Relaxed surfaces of MnV2O6 (C2/m)

Miller indices refer to the conventional cell with roughly a = 9.3 Å, b = 3.5 Å, c = 6.8 Å, beta = 112.7°. A slab's termination, or an adsorbate's site, needn't be the most stable one. Unless it was free, the lattice is the bulk crystal's, which may come from another functional.

A (10-1) slab with O added as an adsorbate (6 Mn, 37 O and 12 V atoms, net moment 28 μB), relaxed in r2SCAN+U with the first 18 atoms held:
55
Lattice="7.0105 0 0 0 9.1502 0 0 0 23.1731" pbc="T T F"
O 0.008 7.352 6.141
O 3.516 7.355 6.144
O 1.762 0.245 6.229
O 5.269 0.246 6.231
V 3.456 0.311 6.791
V 6.962 0.311 6.792
O 3.503 4.688 6.78
O 7.008 4.687 6.781
O 0.014 2.057 6.991
O 3.517 2.058 6.987
Mn 1.76 3.305 7.187
Mn 5.266 3.303 7.184
V 0 6.275 7.376
V 3.505 6.275 7.377
O 1.75 6.441 7.962
O 5.257 6.44 7.963
O 3.463 8.878 8.328
O 6.971 8.874 8.329
O 1.766 3.715 9.241
O 5.257 3.709 9.168
O 7.009 5.868 9.413
O 3.496 6.143 9.48
V 1.707 6.214 9.972
V 5.288 6.238 9.987
Mn 3.536 0.115 10.316
O 1.774 1.319 10.406
O 5.234 1.353 10.399
O 1.496 7.765 10.394
Mn 6.994 0.169 10.507
O 5.487 7.793 10.508
V 5.252 3.053 10.694
V 1.78 2.996 10.759
O 3.529 3.145 11.186
O 6.997 3.115 11.257
O 5.262 5.235 11.347
O 1.752 5.242 11.446
O 3.382 8.196 12.002
O 6.828 0.748 12.791
O 0.485 7.086 12.84
O 1.81 2.628 12.997
O 5.222 3.029 13.257
Mn 1.717 5.7 13.267
Mn 5.305 5.324 13.414
V 0.059 2.595 13.525
O 3.265 4.721 13.573
V 3.565 8.303 13.63
O 0.273 4.623 13.695
V 6.755 8.366 13.72
V 3.463 2.794 13.872
O 3.584 0.839 13.955
O 5.143 7.512 13.957
O 2.524 7.108 14.278
O 0.107 2.261 15.046
O 0.396 8.555 15.139
O 3.37 2.936 15.422

A (10-1) slab with O added as an adsorbate (6 Mn, 37 O and 12 V atoms, net moment 30 μB), relaxed in r2SCAN+U with the first 18 atoms held:
55
Lattice="7.0105 0 0 0 9.1502 0 0 0 23.1731" pbc="T T F"
O 0.008 7.352 6.141
O 3.516 7.355 6.144
O 1.762 0.245 6.229
O 5.269 0.246 6.231
V 3.456 0.311 6.791
V 6.962 0.311 6.792
O 3.503 4.688 6.78
O 7.008 4.687 6.781
O 0.014 2.057 6.991
O 3.517 2.058 6.987
Mn 1.76 3.305 7.187
Mn 5.266 3.303 7.184
V 0 6.275 7.376
V 3.505 6.275 7.377
O 1.75 6.441 7.962
O 5.257 6.44 7.963
O 3.463 8.878 8.328
O 6.971 8.874 8.329
O 1.712 3.816 9.224
O 5.285 3.813 9.222
O 3.501 6.006 9.473
O 7.007 6.054 9.482
V 1.753 6.203 10.03
V 5.25 6.203 10.029
O 1.728 1.339 10.15
O 5.268 1.338 10.152
Mn 3.499 0.005 10.332
Mn 7.003 9.13 10.316
O 1.777 7.809 10.513
O 5.223 7.808 10.515
V 1.737 2.932 10.66
V 5.256 2.933 10.66
O 3.495 3.122 11.182
O 6.999 3.146 11.275
O 1.744 5.344 11.474
O 5.252 5.339 11.471
O 0.033 0.182 12.302
O 3.537 0.329 12.334
O 1.756 2.66 12.696
O 5.229 2.659 12.7
V 3.49 2.881 13.291
V 6.996 2.904 13.354
Mn 1.829 5.975 13.455
Mn 5.132 5.961 13.455
O 6.976 7.023 13.65
O 3.482 7.159 13.659
V 0.034 8.766 13.84
O 3.491 4.475 13.852
V 3.546 8.931 13.88
O 0.704 4.373 14.28
O 6.279 4.37 14.283
O 6.993 1.723 14.443
O 1.715 8.873 14.42
O 5.252 8.894 14.418
O 3.478 1.781 14.538

A (10-1) slab with O2H added as an adsorbate (1 H, 6 Mn, 38 O and 12 V atoms, net moment 31 μB), relaxed in r2SCAN+U with the first 18 atoms held:
57
Lattice="7.0105 0 0 0 9.1502 0 0 0 23.1731" pbc="T T F"
O 0.008 7.352 6.141
O 3.516 7.355 6.144
O 1.762 0.245 6.229
O 5.269 0.246 6.231
V 3.456 0.311 6.791
V 6.962 0.311 6.792
O 3.503 4.688 6.78
O 7.008 4.687 6.781
O 0.014 2.057 6.991
O 3.517 2.058 6.987
Mn 1.76 3.305 7.187
Mn 5.266 3.303 7.184
V 0 6.275 7.376
V 3.505 6.275 7.377
O 1.75 6.441 7.962
O 5.257 6.44 7.963
O 3.463 8.878 8.328
O 6.971 8.874 8.329
O 1.744 3.813 9.191
O 5.255 3.812 9.189
O 3.501 6.049 9.473
O 7.007 6.044 9.469
V 1.746 6.221 10.02
V 5.255 6.221 10.019
O 1.727 1.343 10.146
O 5.264 1.342 10.146
Mn 3.497 0.015 10.323
Mn 7.002 0.013 10.385
O 1.737 7.812 10.538
O 5.256 7.812 10.538
V 1.745 2.947 10.629
V 5.25 2.947 10.628
O 3.497 3.113 11.172
O 7.002 3.121 11.191
O 1.74 5.308 11.434
O 5.261 5.308 11.433
O 3.496 0.364 12.294
O 7.003 0.292 12.426
O 1.736 2.701 12.713
O 5.257 2.701 12.712
V 3.495 2.862 13.292
V 7 2.861 13.283
Mn 1.765 5.826 13.436
Mn 5.235 5.822 13.436
O 3.503 7.063 13.49
O 7.006 7.057 13.69
O 7 4.452 13.839
V 3.496 8.792 13.784
O 3.497 4.467 13.867
V 6.998 8.777 13.953
O 1.815 8.869 14.38
O 5.192 8.873 14.383
O 3.498 1.836 14.549
O 7.002 1.833 14.596
H 0.003 1.394 16.066
O 0.003 8.714 16.185
O 0.011 0.71 16.823

A (10-1) slab with O2H added as an adsorbate (1 H, 6 Mn, 38 O and 12 V atoms, net moment 29 μB), relaxed in r2SCAN+U with the first 18 atoms held:
57
Lattice="7.0105 0 0 0 9.1502 0 0 0 23.1731" pbc="T T F"
O 0.008 7.352 6.141
O 3.516 7.355 6.144
O 1.762 0.245 6.229
O 5.269 0.246 6.231
V 3.456 0.311 6.791
V 6.962 0.311 6.792
O 3.503 4.688 6.78
O 7.008 4.687 6.781
O 0.014 2.057 6.991
O 3.517 2.058 6.987
Mn 1.76 3.305 7.187
Mn 5.266 3.303 7.184
V 0 6.275 7.376
V 3.505 6.275 7.377
O 1.75 6.441 7.962
O 5.257 6.44 7.963
O 3.463 8.878 8.328
O 6.971 8.874 8.329
O 1.746 3.813 9.198
O 5.252 3.814 9.197
O 3.501 6.048 9.475
O 7.007 6.041 9.472
V 1.746 6.22 10.025
V 5.255 6.22 10.023
O 5.26 1.342 10.147
O 1.734 1.34 10.152
Mn 3.498 0.014 10.322
Mn 7.002 0.012 10.365
O 1.738 7.816 10.532
O 5.258 7.815 10.529
V 1.742 2.945 10.636
V 5.251 2.946 10.635
O 3.496 3.115 11.184
O 7.001 3.117 11.191
O 1.741 5.324 11.448
O 5.258 5.323 11.447
O 3.531 0.328 12.303
O 0.003 0.279 12.398
O 1.739 2.713 12.713
O 5.25 2.714 12.714
V 3.493 2.875 13.295
V 6.998 2.867 13.301
Mn 1.739 5.828 13.458
Mn 5.24 5.831 13.452
O 3.489 7.077 13.577
O 6.995 7.09 13.703
V 3.53 8.818 13.815
O 3.495 4.47 13.891
O 6.999 4.465 13.882
V 0.033 8.821 13.937
O 1.786 8.897 14.4
O 5.193 8.901 14.416
O 3.486 1.82 14.538
O 6.995 1.812 14.558
O 6.943 8.646 16.276
O 0.377 7.461 16.682
H 0.32 7.506 17.654

A (10-1) slab with O2H added as an adsorbate (1 H, 6 Mn, 38 O and 12 V atoms, net moment 29 μB), relaxed in r2SCAN+U with the first 18 atoms held:
57
Lattice="7.0105 0 0 0 9.1502 0 0 0 23.1731" pbc="T T F"
O 0.008 7.352 6.141
O 3.516 7.355 6.144
O 1.762 0.245 6.229
O 5.269 0.246 6.231
V 3.456 0.311 6.791
V 6.962 0.311 6.792
O 3.503 4.688 6.78
O 7.008 4.687 6.781
O 0.014 2.057 6.991
O 3.517 2.058 6.987
Mn 1.76 3.305 7.187
Mn 5.266 3.303 7.184
V 0 6.275 7.376
V 3.505 6.275 7.377
O 1.75 6.441 7.962
O 5.257 6.44 7.963
O 3.463 8.878 8.328
O 6.971 8.874 8.329
O 1.745 3.814 9.197
O 5.253 3.813 9.197
O 3.502 6.047 9.476
O 7.007 6.041 9.472
V 1.747 6.219 10.023
V 5.255 6.22 10.025
O 1.733 1.34 10.149
O 5.262 1.339 10.148
Mn 3.499 0.012 10.323
Mn 7.005 0.01 10.367
O 1.74 7.815 10.529
O 5.257 7.816 10.53
V 1.743 2.945 10.635
V 5.251 2.943 10.635
O 3.496 3.116 11.181
O 7.002 3.115 11.192
O 1.739 5.323 11.447
O 5.259 5.327 11.45
O 3.515 0.332 12.303
O 0.023 0.261 12.405
O 1.741 2.715 12.711
O 5.249 2.712 12.709
V 3.494 2.876 13.294
V 6.998 2.872 13.294
Mn 1.738 5.828 13.454
Mn 5.239 5.841 13.457
O 3.478 7.077 13.569
O 7 7.088 13.738
V 3.526 8.817 13.814
O 3.497 4.471 13.889
O 6.999 4.468 13.877
V 0.044 8.825 13.951
O 1.789 8.902 14.426
O 5.188 8.895 14.399
O 3.49 1.823 14.539
O 6.991 1.814 14.547
O 6.837 8.562 16.276
O 0.423 0.327 17.028
H 0.182 0.072 17.938

A (10-1) slab with O2H added as an adsorbate (1 H, 6 Mn, 38 O and 12 V atoms, net moment 29 μB), relaxed in r2SCAN+U with the first 18 atoms held:
57
Lattice="7.0105 0 0 0 9.1502 0 0 0 23.1731" pbc="T T F"
O 0.008 7.352 6.141
O 3.516 7.355 6.144
O 1.762 0.245 6.229
O 5.269 0.246 6.231
V 3.456 0.311 6.791
V 6.962 0.311 6.792
O 3.503 4.688 6.78
O 7.008 4.687 6.781
O 0.014 2.057 6.991
O 3.517 2.058 6.987
Mn 1.76 3.305 7.187
Mn 5.266 3.303 7.184
V 0 6.275 7.376
V 3.505 6.275 7.377
O 1.75 6.441 7.962
O 5.257 6.44 7.963
O 3.463 8.878 8.328
O 6.971 8.874 8.329
O 1.747 3.812 9.191
O 5.25 3.813 9.19
O 7.007 6.042 9.469
O 3.501 6.054 9.473
V 1.745 6.222 10.02
V 5.255 6.222 10.02
O 1.728 1.342 10.148
O 5.264 1.344 10.143
Mn 3.497 0.015 10.321
Mn 7.001 0.016 10.387
O 1.734 7.814 10.538
O 5.26 7.814 10.536
V 1.742 2.947 10.629
V 5.249 2.947 10.628
O 3.495 3.112 11.178
O 7 3.122 11.187
O 1.74 5.311 11.436
O 5.258 5.313 11.437
O 3.521 0.356 12.291
O 0.005 0.302 12.428
O 1.733 2.701 12.713
O 5.255 2.701 12.712
V 3.493 2.86 13.29
V 6.997 2.86 13.284
Mn 1.758 5.822 13.439
Mn 5.227 5.829 13.44
O 3.487 7.065 13.509
O 7.001 7.063 13.689
O 6.999 4.451 13.839
V 3.53 8.8 13.787
O 3.496 4.461 13.871
V 0.042 8.781 13.954
O 1.797 8.877 14.385
O 5.176 8.878 14.38
O 3.488 1.823 14.541
O 6.99 1.839 14.599
H 6.903 1.397 16.065
O 6.972 8.716 16.186
O 6.893 0.71 16.822

A (10-1) slab with OH added as an adsorbate (1 H, 6 Mn, 37 O and 12 V atoms, net moment 29 μB), relaxed in r2SCAN+U with the first 18 atoms held:
56
Lattice="7.0105 0 0 0 9.1502 0 0 0 23.1731" pbc="T T F"
O 0.008 7.352 6.141
O 3.516 7.355 6.144
O 1.762 0.245 6.229
O 5.269 0.246 6.231
V 3.456 0.311 6.791
V 6.962 0.311 6.792
O 3.503 4.688 6.78
O 7.008 4.687 6.781
O 0.014 2.057 6.991
O 3.517 2.058 6.987
Mn 1.76 3.305 7.187
Mn 5.266 3.303 7.184
V 0 6.275 7.376
V 3.505 6.275 7.377
O 1.75 6.441 7.962
O 5.257 6.44 7.963
O 3.463 8.878 8.328
O 6.971 8.874 8.329
O 1.751 3.829 9.178
O 5.24 3.855 9.22
O 3.512 6.047 9.492
O 6.996 6.039 9.495
V 1.747 6.21 10.021
O 1.74 1.341 10.106
O 5.251 1.331 10.074
V 5.253 6.226 10.076
Mn 0.006 0.005 10.323
Mn 3.484 0.003 10.319
O 1.745 7.806 10.538
O 5.255 7.841 10.491
V 1.739 2.942 10.606
V 5.247 2.91 10.612
O 6.994 3.117 11.141
O 3.495 3.098 11.155
O 1.752 5.292 11.425
O 5.248 5.458 11.589
O 3.54 0.332 12.307
O 0.027 0.36 12.308
O 1.727 2.681 12.666
O 5.248 2.689 12.665
V 3.481 2.835 13.247
V 6.992 2.857 13.254
Mn 1.789 5.831 13.415
O 0.04 7.099 13.462
O 3.553 7.082 13.505
Mn 5.28 5.812 13.574
O 3.453 4.436 13.792
O 6.977 4.484 13.801
V 0.046 8.802 13.8
V 3.562 8.811 13.813
O 1.77 8.855 14.368
O 5.282 8.887 14.357
O 3.495 1.785 14.505
O 7.008 1.834 14.519
O 5.262 5.984 15.36
H 5.876 5.345 15.746

A (10-1) slab with O added as an adsorbate (6 Mn, 37 O and 12 V atoms, net moment 30 μB), relaxed in r2SCAN+U with the first 18 atoms held:
55
Lattice="7.0105 0 0 0 9.1502 0 0 0 23.1731" pbc="T T F"
O 0.008 7.352 6.141
O 3.516 7.355 6.144
O 1.762 0.245 6.229
O 5.269 0.246 6.231
V 3.456 0.311 6.791
V 6.962 0.311 6.792
O 3.503 4.688 6.78
O 7.008 4.687 6.781
O 0.014 2.057 6.991
O 3.517 2.058 6.987
Mn 1.76 3.305 7.187
Mn 5.266 3.303 7.184
V 0 6.275 7.376
V 3.505 6.275 7.377
O 1.75 6.441 7.962
O 5.257 6.44 7.963
O 3.463 8.878 8.328
O 6.971 8.874 8.329
O 1.779 3.85 9.223
O 5.237 3.829 9.187
O 0.005 6.024 9.495
O 3.492 6.053 9.49
V 5.252 6.207 10.028
O 1.745 1.332 10.086
O 5.253 1.34 10.109
V 1.744 6.224 10.066
Mn 6.991 0.006 10.328
Mn 3.512 9.149 10.312
O 1.732 7.838 10.487
O 5.259 7.808 10.527
V 1.752 2.914 10.619
V 5.261 2.939 10.615
O 0.005 3.13 11.137
O 3.505 3.09 11.183
O 5.232 5.311 11.446
O 1.755 5.446 11.572
O 3.48 0.247 12.306
O 6.987 0.376 12.31
O 1.749 2.692 12.67
O 5.282 2.679 12.667
V 3.524 2.821 13.253
V 0.015 2.88 13.264
Mn 1.671 5.839 13.543
Mn 5.152 5.846 13.453
O 6.853 7.128 13.461
O 3.305 7.032 13.605
O 0.072 4.518 13.787
V 3.447 8.824 13.844
V 6.964 8.817 13.804
O 3.606 4.377 13.855
O 5.124 8.832 14.387
O 1.62 8.888 14.376
O 3.456 1.712 14.476
O 6.957 1.855 14.525
O 1.691 5.989 15.344

A (10-1) slab with O added as an adsorbate (6 Mn, 37 O and 12 V atoms, net moment 28 μB), relaxed in r2SCAN+U with the first 18 atoms held:
55
Lattice="7.0105 0 0 0 9.1502 0 0 0 23.1731" pbc="T T F"
O 0.008 7.352 6.141
O 3.516 7.355 6.144
O 1.762 0.245 6.229
O 5.269 0.246 6.231
V 3.456 0.311 6.791
V 6.962 0.311 6.792
O 3.503 4.688 6.78
O 7.008 4.687 6.781
O 0.014 2.057 6.991
O 3.517 2.058 6.987
Mn 1.76 3.305 7.187
Mn 5.266 3.303 7.184
V 0 6.275 7.376
V 3.505 6.275 7.377
O 1.75 6.441 7.962
O 5.257 6.44 7.963
O 3.463 8.878 8.328
O 6.971 8.874 8.329
O 5.248 3.83 9.182
O 1.752 3.856 9.227
O 0.008 6.036 9.498
O 3.489 6.041 9.497
V 5.253 6.205 10.026
O 1.748 1.331 10.076
O 5.251 1.338 10.101
V 1.746 6.221 10.08
Mn 3.513 9.145 10.315
Mn 6.992 9.148 10.319
O 1.744 7.841 10.485
O 5.252 7.806 10.533
V 1.747 2.908 10.617
V 5.252 2.936 10.607
O 7.005 3.11 11.15
O 3.496 3.105 11.16
O 5.247 5.3 11.436
O 1.743 5.47 11.599
O 0.029 0.339 12.301
O 3.522 0.31 12.3
O 1.742 2.698 12.665
O 5.254 2.665 12.659
V 3.503 2.843 13.249
V 6.997 2.855 13.251
Mn 5.222 5.829 13.437
O 6.968 7.099 13.512
Mn 1.712 5.852 13.592
O 3.436 7.079 13.559
O 3.548 4.436 13.81
O 6.984 4.466 13.799
V 0.033 8.828 13.812
V 3.528 8.83 13.822
O 1.707 8.892 14.37
O 5.212 8.854 14.371
O 3.481 1.769 14.492
O 6.975 1.798 14.5
O 1.703 5.961 15.305

A (10-1) slab with O2H added as an adsorbate (1 H, 6 Mn, 38 O and 12 V atoms, net moment 29 μB), relaxed in r2SCAN+U with the first 18 atoms held:
57
Lattice="7.0105 0 0 0 9.1502 0 0 0 23.1731" pbc="T T F"
O 0.008 7.352 6.141
O 3.516 7.355 6.144
O 1.762 0.245 6.229
O 5.269 0.246 6.231
V 3.456 0.311 6.791
V 6.962 0.311 6.792
O 3.503 4.688 6.78
O 7.008 4.687 6.781
O 0.014 2.057 6.991
O 3.517 2.058 6.987
Mn 1.76 3.305 7.187
Mn 5.266 3.303 7.184
V 0 6.275 7.376
V 3.505 6.275 7.377
O 1.75 6.441 7.962
O 5.257 6.44 7.963
O 3.463 8.878 8.328
O 6.971 8.874 8.329
O 1.75 3.849 9.22
O 5.249 3.813 9.184
O 0.003 6.039 9.491
O 3.495 6.045 9.489
V 5.254 6.213 10.026
O 1.744 1.34 10.099
O 5.25 1.333 10.129
V 1.748 6.218 10.066
Mn 6.998 0 10.326
Mn 3.504 9.149 10.321
O 1.743 7.835 10.499
O 5.253 7.81 10.544
V 1.744 2.925 10.625
V 5.25 2.938 10.618
O 3.496 3.109 11.17
O 7.002 3.112 11.163
O 5.247 5.299 11.433
O 1.749 5.42 11.552
O 3.479 0.33 12.316
O 0.053 0.351 12.322
O 1.743 2.72 12.682
O 5.249 2.672 12.684
V 3.499 2.855 13.267
V 6.995 2.861 13.268
Mn 5.235 5.82 13.437
O 3.481 7.099 13.541
O 6.948 7.122 13.51
Mn 1.75 5.803 13.586
O 3.535 4.455 13.835
O 6.977 4.471 13.818
V 0.012 8.823 13.822
V 3.522 8.826 13.825
O 5.224 8.895 14.377
O 3.469 1.789 14.512
O 6.997 1.811 14.522
O 1.719 8.848 14.464
O 1.566 5.924 15.505
H 2.008 7.647 15.981
O 2.391 6.763 16.191

A (10-1) slab with O2H added as an adsorbate (1 H, 6 Mn, 38 O and 12 V atoms, net moment 29 μB), relaxed in r2SCAN+U with the first 18 atoms held:
57
Lattice="7.0105 0 0 0 9.1502 0 0 0 23.1731" pbc="T T F"
O 0.008 7.352 6.141
O 3.516 7.355 6.144
O 1.762 0.245 6.229
O 5.269 0.246 6.231
V 3.456 0.311 6.791
V 6.962 0.311 6.792
O 3.503 4.688 6.78
O 7.008 4.687 6.781
O 0.014 2.057 6.991
O 3.517 2.058 6.987
Mn 1.76 3.305 7.187
Mn 5.266 3.303 7.184
V 0 6.275 7.376
V 3.505 6.275 7.377
O 1.75 6.441 7.962
O 5.257 6.44 7.963
O 3.463 8.878 8.328
O 6.971 8.874 8.329
O 5.25 3.815 9.185
O 1.749 3.852 9.221
O 0.003 6.042 9.492
O 3.495 6.045 9.49
V 5.253 6.213 10.027
O 1.748 1.341 10.095
O 5.249 1.333 10.123
V 1.747 6.219 10.07
Mn 6.997 0 10.322
Mn 3.505 9.148 10.319
O 1.744 7.837 10.499
O 5.251 7.811 10.542
V 1.746 2.924 10.624
V 5.25 2.936 10.616
O 3.496 3.112 11.169
O 7.002 3.112 11.164
O 5.248 5.301 11.434
O 1.746 5.428 11.559
O 0.059 0.347 12.314
O 3.495 0.334 12.309
O 1.743 2.72 12.68
O 5.249 2.666 12.68
V 3.501 2.855 13.265
V 6.995 2.86 13.264
Mn 5.23 5.824 13.439
O 3.469 7.1 13.54
O 6.948 7.121 13.523
Mn 1.737 5.828 13.59
O 3.545 4.451 13.834
O 6.971 4.466 13.818
V 0.024 8.832 13.819
V 3.531 8.832 13.82
O 5.219 8.891 14.38
O 3.468 1.784 14.51
O 6.992 1.801 14.514
O 1.716 8.854 14.452
O 1.571 5.91 15.507
H 2.029 7.575 16.144
O 2.448 6.693 16.203

A (10-1) slab with O2H added as an adsorbate (1 H, 6 Mn, 38 O and 12 V atoms, net moment 29 μB), relaxed in r2SCAN+U with the first 18 atoms held:
57
Lattice="7.0105 0 0 0 9.1502 0 0 0 23.1731" pbc="T T F"
O 0.008 7.352 6.141
O 3.516 7.355 6.144
O 1.762 0.245 6.229
O 5.269 0.246 6.231
V 3.456 0.311 6.791
V 6.962 0.311 6.792
O 3.503 4.688 6.78
O 7.008 4.687 6.781
O 0.014 2.057 6.991
O 3.517 2.058 6.987
Mn 1.76 3.305 7.187
Mn 5.266 3.303 7.184
V 0 6.275 7.376
V 3.505 6.275 7.377
O 1.75 6.441 7.962
O 5.257 6.44 7.963
O 3.463 8.878 8.328
O 6.971 8.874 8.329
O 1.745 3.845 9.219
O 5.256 3.817 9.182
O 0.003 6.042 9.489
O 3.494 6.041 9.488
V 5.253 6.211 10.023
O 1.747 1.338 10.104
O 5.251 1.335 10.118
V 1.748 6.221 10.065
Mn 3.506 0.001 10.329
Mn 6.998 0.001 10.325
O 1.746 7.836 10.501
O 5.251 7.806 10.542
V 1.748 2.925 10.626
V 5.25 2.938 10.613
O 3.499 3.114 11.163
O 7.004 3.104 11.169
O 5.251 5.292 11.429
O 1.742 5.421 11.55
O 0.03 0.327 12.321
O 3.508 0.348 12.319
O 1.749 2.723 12.688
O 5.249 2.655 12.68
V 3.509 2.841 13.271
V 6.996 2.851 13.261
Mn 5.237 5.829 13.424
O 3.499 7.095 13.503
Mn 1.683 5.826 13.572
O 6.97 7.099 13.554
O 6.953 4.458 13.808
V 0.026 8.828 13.835
V 3.528 8.804 13.818
O 3.559 4.434 13.88
O 1.733 8.863 14.393
O 5.23 8.883 14.39
O 3.478 1.804 14.531
O 7.001 1.796 14.516
O 1.811 5.95 15.482
H 2.742 4.371 15.781
O 1.848 4.697 16.026

A (10-1) slab with O2H added as an adsorbate (1 H, 6 Mn, 38 O and 12 V atoms, net moment 29 μB), relaxed in r2SCAN+U with the first 18 atoms held:
57
Lattice="7.0105 0 0 0 9.1502 0 0 0 23.1731" pbc="T T F"
O 0.008 7.352 6.141
O 3.516 7.355 6.144
O 1.762 0.245 6.229
O 5.269 0.246 6.231
V 3.456 0.311 6.791
V 6.962 0.311 6.792
O 3.503 4.688 6.78
O 7.008 4.687 6.781
O 0.014 2.057 6.991
O 3.517 2.058 6.987
Mn 1.76 3.305 7.187
Mn 5.266 3.303 7.184
V 0 6.275 7.376
V 3.505 6.275 7.377
O 1.75 6.441 7.962
O 5.257 6.44 7.963
O 3.463 8.878 8.328
O 6.971 8.874 8.329
O 1.747 3.847 9.219
O 5.254 3.818 9.181
O 0.003 6.042 9.489
O 3.494 6.043 9.488
V 5.253 6.212 10.023
O 1.748 1.339 10.102
O 5.25 1.335 10.116
V 1.747 6.222 10.064
Mn 3.506 0 10.327
Mn 6.997 0.001 10.326
O 1.744 7.837 10.499
O 5.251 7.807 10.542
V 1.748 2.925 10.625
V 5.251 2.937 10.612
O 3.499 3.114 11.165
O 7.004 3.106 11.165
O 5.249 5.295 11.429
O 1.741 5.424 11.552
O 0.032 0.331 12.32
O 3.505 0.341 12.317
O 1.748 2.725 12.686
O 5.251 2.65 12.674
V 3.511 2.843 13.267
V 6.995 2.852 13.259
Mn 5.236 5.835 13.425
O 3.483 7.091 13.516
Mn 1.689 5.829 13.571
O 6.967 7.102 13.552
O 6.952 4.461 13.802
V 0.026 8.83 13.834
V 3.525 8.808 13.82
O 3.57 4.434 13.869
O 1.728 8.869 14.395
O 5.223 8.881 14.388
O 3.476 1.802 14.526
O 6.995 1.8 14.516
O 1.797 5.947 15.484
H 2.698 4.367 15.857
O 1.792 4.691 16.03

A (10-1) slab (6 Mn, 36 O and 12 V atoms, net moment 30 μB), relaxed in r2SCAN+U with the first 18 atoms held:
54
Lattice="7.0105 0 0 0 9.1502 0 0 0 23.1731" pbc="T T F"
O 0.008 7.352 6.141
O 3.516 7.355 6.144
O 1.762 0.245 6.229
O 5.269 0.246 6.231
V 3.456 0.311 6.791
V 6.962 0.311 6.792
O 3.503 4.688 6.78
O 7.008 4.687 6.781
O 0.014 2.057 6.991
O 3.517 2.058 6.987
Mn 1.76 3.305 7.187
Mn 5.266 3.303 7.184
V 0 6.275 7.376
V 3.505 6.275 7.377
O 1.75 6.441 7.962
O 5.257 6.44 7.963
O 3.463 8.878 8.328
O 6.971 8.874 8.329
O 1.745 3.817 9.204
O 5.25 3.816 9.203
O 3.501 6.041 9.478
O 7.007 6.04 9.479
V 1.748 6.216 10.031
V 5.253 6.216 10.031
O 1.744 1.339 10.147
O 5.25 1.339 10.148
Mn 3.498 0.003 10.335
Mn 7.003 0.003 10.335
O 1.746 7.817 10.523
O 5.252 7.817 10.522
V 1.742 2.941 10.638
V 5.248 2.941 10.637
O 3.494 3.116 11.19
O 6.999 3.117 11.19
O 1.746 5.34 11.465
O 5.25 5.339 11.465
O 0.029 0.28 12.342
O 3.534 0.279 12.342
O 1.739 2.716 12.707
O 5.244 2.717 12.706
V 3.49 2.882 13.292
V 6.995 2.882 13.292
Mn 1.728 5.852 13.484
Mn 5.233 5.851 13.483
O 3.474 7.098 13.681
O 6.98 7.099 13.681
O 3.494 4.471 13.888
O 6.998 4.47 13.888
V 0.037 8.845 13.879
V 3.543 8.844 13.879
O 1.725 8.911 14.443
O 5.231 8.911 14.441
O 3.48 1.804 14.526
O 6.984 1.804 14.526
